Relaxed surfaces of MgS3Cs2 (P-1)

Miller indices refer to the conventional cell with roughly a = 7.0 Å, b = 8.2 Å, c = 8.5 Å, alpha = 57.0°, beta = 75.5°, gamma = 93.7°. A slab's termination, or an adsorbate's site, needn't be the most stable one. Unless it was free, the lattice is the bulk crystal's, which may come from another functional.

A (-112) slab (16 Cs, 8 Mg and 24 S atoms), relaxed in r2SCAN+rVV10:
48
Lattice="10.4219 0 0 -3.201 11.8029 0 0 0 26.8925" pbc="T T F"
S 9.594 0.645 8.287
Cs 2.115 2.63 8.352
S -2.108 8.185 8.387
S 2.149 8.226 8.359
Cs 5.167 7.057 8.46
Mg -2.42 10.549 8.612
Cs 6.125 0.613 8.714
S 1.87 6.164 8.773
Mg 0.016 8.915 9.239
S -0.268 11.334 9.327
Cs -1.317 5.108 9.507
S 5.8 10.96 9.693
S 6.463 3.314 11.159
Mg 2.186 5.859 11.203
S 2.135 3.444 11.589
S 0.128 8.611 11.736
Cs 3.31 9.77 11.662
Cs 7.211 8.56 11.772
S 4.409 6.516 11.942
Cs 9.507 1.599 11.97
S 6.061 1.471 12.127
Mg 4.388 4.089 12.257
S 0.145 6.6 12.405
Cs 2.93 0.241 12.693
Cs 7.683 5.336 14.2
S 7.268 10.78 14.488
Mg 6.226 1.488 14.635
S 4.552 4.106 14.766
Cs 1.106 3.979 14.923
S 3.004 10.864 14.951
Cs 0.202 8.82 15.121
Cs 4.102 7.61 15.231
S 7.285 8.769 15.156
S 8.479 2.133 15.303
S 4.151 2.263 15.733
Mg 5.226 11.521 15.689
S 1.613 6.42 17.2
Cs 1.509 0.47 17.386
S 7.68 6.046 17.565
Mg 7.396 8.466 17.654
S 5.542 11.216 18.12
Cs 4.489 4.965 18.178
Mg -0.59 6.831 18.281
Cs 2.245 10.323 18.432
Cs 8.498 2.948 18.54
S -0.901 9.196 18.505
S 5.264 9.154 18.534
S 1.019 4.933 18.605

A (001) slab (12 Cs, 6 Mg and 18 S atoms), relaxed in r2SCAN+rVV10 with the first 12 atoms held:
36
Lattice="6.937 0 0 0.546 8.2323 0 0 0 34.3335" pbc="T T F"
Cs 2.867 0.663 14.903
S 2.03 3.959 15.331
Cs 6.844 6.653 15.287
S 3.421 5.459 15.87
S 5.92 1.94 15.984
Mg 4.689 3.717 17.08
Mg 0.7 3.132 17.253
S 6.407 4.91 18.35
S 1.968 1.39 18.463
Cs 5.482 0.196 19.047
S 3.359 2.89 19.002
Cs 2.522 6.186 19.431
Cs 0.637 5.639 8.297
Cs 4.155 3.1 8.608
S 6.427 0.622 8.678
S 3.745 6.768 9.235
S 0.682 2.262 9.294
Mg 1.918 0.337 10.317
Mg 5.461 7.984 10.496
S 3.68 1.511 11.602
S 6.73 6.245 11.738
Cs 3.304 5.036 12.32
S 1.201 7.725 12.289
Cs 6.721 2.792 12.75
Cs 5.605 4.058 21.583
Cs 2.085 1.813 22.013
S 4.734 7.357 22.045
S 5.596 0.605 22.595
S 1.71 5.338 22.732
Mg 0.474 7.097 23.838
Mg 3.472 6.512 24.016
S 4.708 4.588 25.039
S 1.644 0.081 25.099
Cs 1.234 3.75 25.726
S 5.899 6.227 25.656
Cs 4.753 1.211 26.036
